Relaxed structures from a DFT study of CH2CHCHC adsorbed on Al/Ni-terminated NiAl(110)

They can include metastable forms and reference structures, such as a clean host or a free molecule. Learned potentials proposed many of the starting structures, and made any amorphous part.

A slab (Al32C4H4Ni32), relaxed in rev-vdW-DF2 with the first 32 atoms held:
72
Lattice="9.9787 0 0 -3.3262 9.408 0 0 0 25" pbc="T T F"
Ni 0 0 6
Al 2.495 0 6
Ni 4.989 0 6
Al 7.484 0 6
Al -0.832 2.352 6
Ni 1.663 2.352 6
Al 4.158 2.352 6
Ni 6.652 2.352 6
Ni -1.663 4.704 6
Al 0.832 4.704 6
Ni 3.326 4.704 6
Al 5.821 4.704 6
Al -2.495 7.056 6
Ni 0 7.056 6
Al 2.495 7.056 6
Ni 4.989 7.056 6
Al 0.832 1.176 8.037
Ni 3.326 1.176 8.037
Al 5.821 1.176 8.037
Ni 8.316 1.176 8.037
Ni 0 3.528 8.037
Al 2.495 3.528 8.037
Ni 4.989 3.528 8.037
Al 7.484 3.528 8.037
Al -0.832 5.88 8.037
Ni 1.663 5.88 8.037
Al 4.158 5.88 8.037
Ni 6.653 5.88 8.037
Ni -1.663 8.232 8.037
Al 0.832 8.232 8.037
Ni 3.326 8.232 8.037
Al 5.821 8.232 8.037
Al 2.487 0.007 10.041
Ni 1.653 2.353 10.048
Al 4.165 2.351 10.039
Ni 3.332 4.698 10.016
Al 5.821 4.698 10.042
Ni 4.988 7.034 10.008
Ni -0.013 7.067 10.011
Al 2.486 7.051 10.041
Al 7.477 7.071 10.036
Ni 1.647 9.402 10.008
Ni 0 0.063 10.115
Al -0.835 2.368 10.137
Ni 6.687 2.356 10.078
Al 0.824 4.707 10.064
Ni 8.305 4.697 10.053
Al 4.151 9.396 10.061
Ni 3.308 1.184 11.951
Ni 4.997 3.52 11.966
Ni 1.67 5.904 11.979
Ni 6.658 5.892 11.952
Ni 3.272 8.179 11.977
Ni -1.686 8.261 11.961
Ni 8.188 0.978 12.134
Al 5.749 1.144 12.123
Al 2.562 3.562 12.139
Al -0.831 5.945 12.141
Al 5.794 8.162 12.115
Al 0.843 1.225 12.247
Al 7.442 3.595 12.184
Ni 0.167 3.654 12.174
Al 4.162 5.872 12.162
Al 0.807 8.237 12.162
C 8.895 2.578 13.129
C 8.674 1.624 14.143
H 7.7 1.557 14.646
H 1.378 2.211 14.569
C -0.244 0.827 14.734
C 1.077 1.175 14.73
H 1.84 0.487 15.095
H 6.121 9.255 15.135

A slab (Al32C4H4Ni32), relaxed in rev-vdW-DF2 with the first 32 atoms held:
72
Lattice="9.9787 0 0 -3.3262 9.408 0 0 0 25" pbc="T T F"
Ni 0 0 6
Al 2.495 0 6
Ni 4.989 0 6
Al 7.484 0 6
Al -0.832 2.352 6
Ni 1.663 2.352 6
Al 4.158 2.352 6
Ni 6.652 2.352 6
Ni -1.663 4.704 6
Al 0.832 4.704 6
Ni 3.326 4.704 6
Al 5.821 4.704 6
Al -2.495 7.056 6
Ni 0 7.056 6
Al 2.495 7.056 6
Ni 4.989 7.056 6
Al 0.832 1.176 8.037
Ni 3.326 1.176 8.037
Al 5.821 1.176 8.037
Ni 8.316 1.176 8.037
Ni 0 3.528 8.037
Al 2.495 3.528 8.037
Ni 4.989 3.528 8.037
Al 7.484 3.528 8.037
Al -0.832 5.88 8.037
Ni 1.663 5.88 8.037
Al 4.158 5.88 8.037
Ni 6.653 5.88 8.037
Ni -1.663 8.232 8.037
Al 0.832 8.232 8.037
Ni 3.326 8.232 8.037
Al 5.821 8.232 8.037
Ni 1.667 2.327 10.012
Al 9.143 2.343 10.044
Ni 6.641 2.36 10.018
Al 5.81 4.71 10.039
Ni 8.294 4.701 10.016
Ni 4.981 7.053 10.045
Ni -3.306 9.397 10.021
Al -0.818 9.399 10.038
Ni 1.669 9.406 10.027
Al 4.155 2.36 10.055
Al 0.821 4.689 10.067
Ni 3.315 4.741 10.079
Al -2.483 7.056 10.056
Ni 0.039 7.058 10.066
Al 2.501 7.06 10.106
Al 4.16 9.406 10.077
Ni 3.338 1.139 11.969
Ni 8.337 1.207 11.989
Ni -0.044 3.463 11.982
Ni 4.969 3.579 11.974
Ni 6.62 5.881 11.966
Ni -1.597 8.231 11.978
Al 2.484 3.441 12.131
Al -0.899 5.847 12.146
Al 0.914 8.239 12.124
Al 0.844 1.158 12.176
Al 5.816 1.264 12.169
Al 7.465 3.536 12.172
Ni 1.503 5.655 12.161
Al 4.15 5.941 12.164
Al 5.898 8.259 12.156
Ni 3.454 8.466 12.21
C 2.559 7.019 13.075
C 1.92 6.439 14.196
H 1.028 6.922 14.626
H 3.455 4.993 14.746
C 2.496 5.424 15.063
C 1.94 5.015 16.218
H 0.983 5.417 16.56
H 2.42 4.265 16.845

A slab (Al32C4H4Ni32), relaxed in rev-vdW-DF2 with the first 32 atoms held:
72
Lattice="9.9787 0 0 -3.3262 9.408 0 0 0 25" pbc="T T F"
Ni 0 0 6
Al 2.495 0 6
Ni 4.989 0 6
Al 7.484 0 6
Al -0.832 2.352 6
Ni 1.663 2.352 6
Al 4.158 2.352 6
Ni 6.652 2.352 6
Ni -1.663 4.704 6
Al 0.832 4.704 6
Ni 3.326 4.704 6
Al 5.821 4.704 6
Al -2.495 7.056 6
Ni 0 7.056 6
Al 2.495 7.056 6
Ni 4.989 7.056 6
Al 0.832 1.176 8.037
Ni 3.326 1.176 8.037
Al 5.821 1.176 8.037
Ni 8.316 1.176 8.037
Ni 0 3.528 8.037
Al 2.495 3.528 8.037
Ni 4.989 3.528 8.037
Al 7.484 3.528 8.037
Al -0.832 5.88 8.037
Ni 1.663 5.88 8.037
Al 4.158 5.88 8.037
Ni 6.653 5.88 8.037
Ni -1.663 8.232 8.037
Al 0.832 8.232 8.037
Ni 3.326 8.232 8.037
Al 5.821 8.232 8.037
Ni 4.989 0.009 10.044
Al 7.475 0.008 10.039
Ni 9.967 0.008 10.018
Ni 1.668 2.348 10.028
Ni -1.638 4.708 10.012
Al 0.845 4.694 10.038
Ni 0.018 7.04 10.021
Al -2.488 7.063 10.044
Ni 4.985 7.077 10.016
Al 4.157 2.344 10.106
Ni 6.614 2.35 10.079
Al 9.139 2.352 10.055
Ni 3.338 4.666 10.066
Al 5.832 4.719 10.067
Al 2.499 7.045 10.056
Al -0.828 9.407 10.077
Ni 8.261 1.177 11.974
Ni 0.04 3.528 11.969
Ni 1.687 5.817 11.978
Ni 6.699 5.943 11.982
Ni -1.684 8.201 11.989
Ni 3.315 8.261 11.966
Al 2.517 3.448 12.126
Al 7.564 3.567 12.131
Al 4.167 5.954 12.146
Ni 3.151 0.975 12.211
Al 0.747 1.151 12.169
Al 5.76 1.162 12.162
Ni 5.15 3.753 12.161
Al -0.81 5.874 12.176
Al 0.832 8.149 12.156
Al 5.808 8.247 12.171
C 4.211 2.307 13.074
C 4.557 3.097 14.196
H 3.813 3.783 14.63
H 6.423 2.108 14.737
C 5.708 2.878 15.058
C 5.923 3.537 16.211
H 5.238 4.314 16.557
H 6.792 3.323 16.833

A slab (Al32C4H4Ni32), relaxed in rev-vdW-DF2 with the first 32 atoms held:
72
Lattice="9.9787 0 0 -3.3262 9.408 0 0 0 25" pbc="T T F"
Ni 0 0 6
Al 2.495 0 6
Ni 4.989 0 6
Al 7.484 0 6
Al -0.832 2.352 6
Ni 1.663 2.352 6
Al 4.158 2.352 6
Ni 6.652 2.352 6
Ni -1.663 4.704 6
Al 0.832 4.704 6
Ni 3.326 4.704 6
Al 5.821 4.704 6
Al -2.495 7.056 6
Ni 0 7.056 6
Al 2.495 7.056 6
Ni 4.989 7.056 6
Al 0.832 1.176 8.037
Ni 3.326 1.176 8.037
Al 5.821 1.176 8.037
Ni 8.316 1.176 8.037
Ni 0 3.528 8.037
Al 2.495 3.528 8.037
Ni 4.989 3.528 8.037
Al 7.484 3.528 8.037
Al -0.832 5.88 8.037
Ni 1.663 5.88 8.037
Al 4.158 5.88 8.037
Ni 6.653 5.88 8.037
Ni -1.663 8.232 8.037
Al 0.832 8.232 8.037
Ni 3.326 8.232 8.037
Al 5.821 8.232 8.037
Ni 1.662 2.329 10.008
Al 9.139 2.346 10.041
Al 4.151 2.367 10.036
Ni 6.64 2.362 10.011
Al 5.813 4.71 10.041
Ni 8.3 4.698 10.008
Al -2.487 7.055 10.039
Ni 4.98 7.057 10.048
Ni -3.32 9.402 10.016
Al -0.831 9.402 10.043
Al 7.476 0.003 10.064
Al 0.825 4.691 10.061
Ni 3.327 4.766 10.115
Ni 0.035 7.06 10.078
Al 2.492 7.071 10.137
Ni 1.652 9.4 10.054
Ni 3.333 1.187 11.952
Ni 8.323 1.2 11.979
Ni -0.053 3.474 11.977
Ni 4.967 3.556 11.96
Ni 6.636 5.888 11.951
Ni -1.655 8.223 11.966
Al 5.822 1.241 12.141
Al 2.468 3.458 12.115
Ni 1.536 5.681 12.133
Al -0.903 5.847 12.123
Al 5.889 8.266 12.14
Al 0.837 1.167 12.163
Al 7.46 3.532 12.162
Al 4.17 5.929 12.244
Al 0.791 8.299 12.186
Ni 3.494 8.357 12.174
C 2.245 7.28 13.13
C 2.024 6.325 14.144
H 1.051 6.259 14.647
H 4.711 6.904 14.565
C 3.084 5.526 14.733
C 4.406 5.869 14.728
H 2.794 4.547 15.134
H 5.167 5.179 15.092

A slab (Al32C4H4Ni32), relaxed in rev-vdW-DF2 with the first 32 atoms held:
72
Lattice="9.9787 0 0 -3.3262 9.408 0 0 0 25" pbc="T T F"
Ni 0 0 6
Al 2.495 0 6
Ni 4.989 0 6
Al 7.484 0 6
Al -0.832 2.352 6
Ni 1.663 2.352 6
Al 4.158 2.352 6
Ni 6.652 2.352 6
Ni -1.663 4.704 6
Al 0.832 4.704 6
Ni 3.326 4.704 6
Al 5.821 4.704 6
Al -2.495 7.056 6
Ni 0 7.056 6
Al 2.495 7.056 6
Ni 4.989 7.056 6
Al 0.832 1.176 8.037
Ni 3.326 1.176 8.037
Al 5.821 1.176 8.037
Ni 8.316 1.176 8.037
Ni 0 3.528 8.037
Al 2.495 3.528 8.037
Ni 4.989 3.528 8.037
Al 7.484 3.528 8.037
Al -0.832 5.88 8.037
Ni 1.663 5.88 8.037
Al 4.158 5.88 8.037
Ni 6.653 5.88 8.037
Ni -1.663 8.232 8.037
Al 0.832 8.232 8.037
Ni 3.326 8.232 8.037
Al 5.821 8.232 8.037
Al 2.495 0.001 10.039
Ni 9.969 0.019 10.027
Al 4.143 2.331 10.028
Ni 1.643 2.356 10.027
Al 9.136 2.36 10.046
Al 2.505 7.048 10.046
Al -2.479 7.079 10.027
Ni 0.021 7.054 10.027
Ni 1.673 9.39 10.027
Al 7.484 -0.001 10.068
Ni 6.645 2.367 10.061
Al 0.83 4.704 10.068
Ni 3.342 4.702 10.061
Al 5.82 4.702 10.082
Ni 8.295 4.706 10.063
Ni 4.997 7.037 10.064
Ni 3.307 1.149 11.966
Ni 8.306 1.219 11.989
Ni 4.877 3.369 12.048
Ni -0.045 3.522 11.988
Ni 1.707 5.886 11.988
Ni 6.763 6.036 12.043
Ni 3.335 8.188 11.988
Ni -1.641 8.264 11.965
Al 5.82 1.119 12.164
Al 0.824 1.181 12.172
Al 2.441 3.509 12.164
Al 7.434 3.561 12.192
Al 4.205 5.844 12.191
Al -0.78 5.9 12.161
Al 0.839 8.227 12.172
Al 5.822 8.287 12.161
C 5.821 4.706 13.144
C 5.795 4.683 14.535
H 7.021 6.421 14.919
H 5.228 3.886 15.041
C 6.451 5.621 15.403
C 6.391 5.55 16.75
H 5.828 4.76 17.251
H 6.9 6.278 17.382
